Relaxed surfaces of TeSnO4F2 (P21/c)

Miller indices refer to the conventional cell with roughly a = 7.2 Å, b = 5.0 Å, c = 5.3 Å, beta = 85.2°. A slab's termination, or an adsorbate's site, needn't be the most stable one. Unless it was free, the lattice is the bulk crystal's, which may come from another functional.

A (100) slab (8 F, 16 O, 4 Sn and 4 Te atoms), relaxed in r2SCAN+rVV10:
32
Lattice="5.0161 0 0 0 5.3731 0 0 0 28.3354" pbc="T T F"
F 0.267 3.655 6.998
F 2.137 0.78 7.078
Sn 1.211 4.866 8.088
O 4.609 0.574 8.804
O 2.724 3.624 8.779
O 0.832 2.54 10.192
O 1.513 5.229 10.217
Te 4.915 0.897 10.627
Te 2.461 3.54 10.635
O 3.345 1.898 11.064
O 3.981 4.623 11.188
O 0.598 0.963 12.395
O 1.748 3.631 12.393
F 3.174 0.438 13.639
F 4.175 3.088 13.613
Sn 4.945 1.294 14.176
Sn 2.437 3.993 14.16
F 1.667 2.198 14.722
F 0.666 4.849 14.697
O 4.256 1.655 15.943
O 3.106 4.324 15.941
O 1.473 0.663 17.148
O 0.837 3.388 17.271
Te 4.969 1.747 17.7
Te 2.407 4.389 17.709
O 4.021 0.057 18.119
O 3.34 2.746 18.143
O 2.101 4.712 19.531
O 0.216 1.663 19.556
Sn 3.719 0.42 20.248
F 2.776 1.631 21.337
F 4.645 4.507 21.258

A (20-1) slab (16 F, 32 O, 8 Sn and 8 Te atoms), relaxed in r2SCAN+rVV10:
64
Lattice="5.0161 0 0 0 13.5737 0 0 0 26.9344" pbc="T T F"
F 2.845 6.123 7.068
O 1.907 11.769 7.248
O 2.48 9.09 7.64
F 0.501 3.17 8.162
Sn 2.27 7.288 8.422
Te 2.539 10.773 8.564
O 0.335 7.777 8.689
O 4.361 10.302 8.906
F 3.088 3.171 9.617
O 2.965 12.289 9.736
F 1.274 1.14 9.775
Sn 4.909 2.684 9.869
O 1.902 5.829 9.863
Te 4.999 8.932 10.126
O 1.581 10.029 10.078
O 3.333 7.853 10.185
F 4.026 1.049 10.82
Sn 2.327 13.529 11.063
F 0.606 12.436 11.31
O 0.678 3.527 11.415
Te 2.366 6.585 11.506
O 0.848 7.839 11.465
O 4.188 9.925 11.499
O 3.944 5.479 11.588
O 1.717 1.115 12.539
F 3.168 12.301 12.522
O 3.402 3.187 12.834
O 1.426 5.587 12.827
F 1.602 10.135 12.812
Sn 4.871 11.22 12.76
Te 4.898 4.407 12.898
O 3.145 7.629 12.866
Te 2.39 2.055 14.036
O 3.934 0.875 14.108
O 0.894 3.275 14.1
F 4.11 9.901 14.122
O 0.637 12.406 14.068
Sn 2.363 8.815 14.174
O 4.225 5.347 14.396
F 0.66 7.735 14.412
O 1.435 0.983 15.346
O 1.68 10.11 15.435
Te 4.874 13.45 15.429
O 3.186 2.934 15.519
O 3.356 12.196 15.469
F 3.114 7.6 15.624
Sn 4.835 6.506 15.872
F 1.518 5.413 16.115
O 0.825 12.183 16.75
Te 2.491 11.103 16.808
O 4.089 10.006 16.857
O 4.41 0.633 17.071
Sn 2.401 3.777 17.065
F 3.782 5.321 17.16
O 0.457 7.746 17.199
F 0.58 3.291 17.318
O 1.853 9.734 18.028
O 2.843 12.258 18.246
Te 0.031 9.262 18.371
Sn 4.778 12.747 18.512
F 3.009 3.291 18.772
O 4.988 10.946 19.295
O 4.415 8.266 19.686
F 0.337 0.339 19.866

A (001) slab (16 F, 32 O, 8 Sn and 8 Te atoms), relaxed in r2SCAN+rVV10 with the first 24 atoms held:
64
Lattice="7.0809 0 0 0 10.0321 0 0 0 24.9454" pbc="T T F"
F 2.572 4.264 10.611
F 2.572 9.28 10.611
O 6.07 1.019 10.848
O 6.07 6.035 10.848
O 0.025 3.527 11.431
O 0.025 8.543 11.431
F 3.523 1.756 11.668
F 3.523 6.772 11.668
O 4.678 4.292 12.331
O 4.678 9.308 12.331
Sn 2.883 0 12.473
Te 6.423 0 12.473
Sn 2.883 5.016 12.473
Te 6.423 5.016 12.473
O 1.087 0.724 12.615
O 1.087 5.74 12.615
F 2.243 3.261 13.278
F 2.243 8.277 13.278
O 5.741 1.489 13.514
O 5.741 6.505 13.514
O 6.777 3.997 14.098
O 6.777 9.013 14.098
F 3.194 0.752 14.334
F 3.194 5.769 14.334
Te 0.706 0.144 7.49
O 0.903 6.34 7.489
O 2.295 1.03 7.669
F 2.885 8.264 7.874
F 2.822 3.539 8.028
O 6.715 6.572 8.129
O 6.574 1.419 8.175
O 0.128 3.938 8.751
Sn 1.723 5.023 8.786
F 3.611 5.85 8.797
O 0.62 9.044 9.013
F 4.221 0.309 9.164
Sn 3.248 1.93 9.383
O 4.91 3.021 9.55
O 5.159 8.178 9.48
Sn 3.318 7.689 9.656
Te 6.709 2.489 9.849
Te 6.832 7.533 9.874
O 1.543 6.718 10.041
O 1.408 1.842 10.064
O 4.358 3.174 14.881
O 4.223 8.33 14.905
Te 6.137 2.527 15.097
Te 6.015 7.515 15.071
Sn 2.447 7.359 15.289
O 0.855 1.995 15.396
O 0.607 6.87 15.465
Sn 2.518 3.086 15.563
F 1.544 4.707 15.781
O 5.146 6.004 15.933
F 2.155 9.198 16.148
O 5.638 1.078 16.194
Sn 4.043 10.025 16.159
O 6.272 3.597 16.771
O 6.131 8.477 16.816
F 2.944 1.477 16.918
F 2.881 6.784 17.071
O 3.471 3.986 17.277
Te 5.06 4.872 17.455
O 4.863 8.708 17.456

A (101) slab (12 F, 24 O, 6 Sn and 6 Te atoms), relaxed in r2SCAN+rVV10:
48
Lattice="5.0161 0 0 0 8.3485 0 0 0 27.6442" pbc="T T F"
F 3.111 7.22 6.465
O 4.838 2.073 6.811
O 4.423 4.658 7.271
Sn 3.893 6.396 7.959
Te 4.9 3.06 8.283
F 0.61 7.111 8.799
F 3.467 8.273 8.968
O 0.978 4.315 9.239
O 0.713 1.667 9.33
O 3.348 3.073 9.391
O 3.019 5.875 9.596
Sn 5.015 0.145 10.274
Te 2.433 4.378 10.539
F 1.754 0.191 11.341
O 1.711 2.97 11.544
O 1.442 5.693 11.527
F 4.164 1.526 11.573
O 4.305 7.24 11.605
O 3.984 4.47 11.686
Sn 2.464 1.573 12.666
Te 4.941 5.831 12.704
F 0.721 1.703 13.718
O 0.667 4.445 13.758
O 0.9 7.137 13.764
O 3.175 0.258 13.886
F 3.229 3 13.926
O 3.408 5.915 13.88
Te 2.433 7.221 14.94
Sn 4.972 3.13 14.978
O 1.476 0.233 15.958
O 1.797 5.812 16.039
O 4.219 1.733 16.1
F 1.656 3.177 16.072
O 3.95 7.359 16.117
F 4.262 4.513 16.303
Te 4.941 0.325 17.105
Sn 2.507 4.559 17.37
O 0.511 7.177 18.048
O 0.84 1.63 18.253
O 3.221 3.036 18.314
O 3.486 0.388 18.405
F 0.959 4.778 18.676
F 3.118 5.94 18.845
Te 2.392 1.643 19.361
Sn 1.385 6.655 19.685
O 1.915 0.045 20.373
O 2.33 2.63 20.833
F 0.603 5.832 21.179

A (100) slab (12 F, 24 O, 6 Sn and 6 Te atoms), relaxed in r2SCAN+rVV10 with the first 22 atoms held:
48
Lattice="5.0161 0 0 0 5.3731 0 0 0 35.3631" pbc="T T F"
F 3.261 0.423 13.631
F 4.264 3.109 13.631
Sn 0 1.3 14.168
Sn 2.508 3.986 14.168
F 1.756 2.177 14.705
F 0.752 4.864 14.705
O 4.292 1.661 15.932
O 3.232 4.347 15.932
O 1.489 0.616 17.132
O 1.019 3.303 17.132
Te 0 1.733 17.682
Te 2.508 4.42 17.682
O 3.997 0.164 18.231
O 3.527 2.85 18.231
O 0.724 1.806 19.431
O 1.784 4.492 19.431
F 3.261 1.289 20.659
F 4.264 3.976 20.659
Sn 0 2.167 21.195
Sn 2.508 4.853 21.195
F 0.752 0.357 21.732
F 1.756 3.044 21.732
F 0.343 3.654 6.999
F 2.213 0.776 7.075
Sn 1.288 4.864 8.088
O 4.687 0.577 8.802
O 2.801 3.623 8.78
O 0.909 2.542 10.191
O 1.591 5.231 10.216
Te 4.991 0.899 10.624
Te 2.537 3.542 10.637
O 3.423 1.901 11.068
O 4.059 4.624 11.184
O 0.675 0.966 12.391
O 1.826 3.632 12.396
O 4.334 2.521 22.968
O 3.183 5.187 22.973
O 1.551 1.529 24.179
O 0.915 4.252 24.295
Te 0.029 2.611 24.727
Te 2.483 5.254 24.739
O 4.099 0.922 25.147
O 3.417 3.611 25.172
O 2.179 0.202 26.562
O 0.293 2.53 26.583
Sn 3.796 1.289 27.275
F 4.721 0.004 28.288
F 2.851 2.499 28.364

A (20-1) slab (24 F, 48 O, 12 Sn and 12 Te atoms), relaxed in r2SCAN+rVV10 with the first 32 atoms held:
96
Lattice="5.0161 0 0 0 13.5737 0 0 0 32.4982" pbc="T T F"
O 1.019 3.322 14.055
O 0.724 12.389 14.095
Te 2.508 2.082 14.163
O 4.292 5.348 14.231
F 0.752 7.84 14.158
Sn 2.508 8.868 14.163
F 4.264 9.897 14.168
O 3.997 0.841 14.271
O 1.489 1.023 15.446
F 1.756 5.541 15.549
O 1.784 10.091 15.486
O 3.232 3.049 15.622
Sn 0 6.57 15.554
F 3.261 7.598 15.559
Te 0 13.357 15.554
O 3.527 12.117 15.662
O 1.019 12.299 16.837
F 0.752 3.243 16.94
Sn 2.508 4.272 16.945
F 4.264 5.3 16.95
O 0.724 7.792 16.877
Te 2.508 11.058 16.945
O 4.292 0.751 17.013
O 3.997 9.818 17.052
O 1.489 10 18.228
F 1.756 0.945 18.33
Sn 0 1.973 18.335
F 3.261 3.002 18.341
O 1.784 5.494 18.268
Te 0 8.76 18.335
O 3.527 7.52 18.443
O 3.232 12.026 18.403
F 2.947 6.238 7.003
O 2.028 11.886 7.327
O 2.594 9.193 7.656
F 0.585 3 8.043
Sn 2.379 7.371 8.388
Te 2.653 10.856 8.62
O 0.441 7.856 8.65
O 4.476 10.375 8.944
F 3.192 3.169 9.537
F 1.39 1.118 9.81
Sn 4.998 2.627 9.779
O 2.014 5.883 9.794
O 3.08 12.32 9.843
Te 0.095 8.971 10.121
O 1.69 10.07 10.108
O 3.449 7.891 10.165
F 4.119 1.077 10.839
Sn 2.428 13.567 11.167
O 0.779 3.489 11.312
F 0.696 12.472 11.343
O 0.961 7.85 11.424
O 4.03 5.447 11.5
Te 2.481 6.6 11.456
O 4.299 9.92 11.531
F 3.269 12.307 12.6
O 1.824 1.13 12.651
O 1.515 5.57 12.727
Te 5.008 4.359 12.788
F 1.736 10.174 12.816
Sn 4.978 11.232 12.771
O 3.535 3.129 12.864
O 3.239 7.625 12.853
O 0.731 3.216 19.645
O 1.027 7.712 19.634
F 4.244 0.667 19.682
Te 2.5 6.482 19.71
Sn 2.47 13.184 19.727
O 4.023 5.272 19.771
O 4.332 9.712 19.847
F 0.761 12.108 19.898
O 1.791 0.921 20.967
Te 4.989 4.241 21.042
O 1.522 5.395 20.998
O 3.469 2.991 21.074
O 3.287 7.353 21.186
F 3.204 11.944 21.156
Sn 4.936 10.849 21.331
F 1.611 9.764 21.659
O 0.941 2.951 22.333
O 4.198 0.772 22.39
Te 2.603 1.87 22.377
O 4.522 4.958 22.705
Sn 2.49 8.215 22.719
F 3.898 9.724 22.688
O 0.572 12.095 22.655
F 0.684 7.673 22.961
O 1.968 0.466 23.555
O 2.949 2.986 23.848
Te 0.145 13.559 23.879
Sn 4.887 3.471 24.111
F 3.093 7.842 24.455
O 0.086 1.648 24.842
O 4.536 12.529 25.171
F 0.439 4.604 25.495
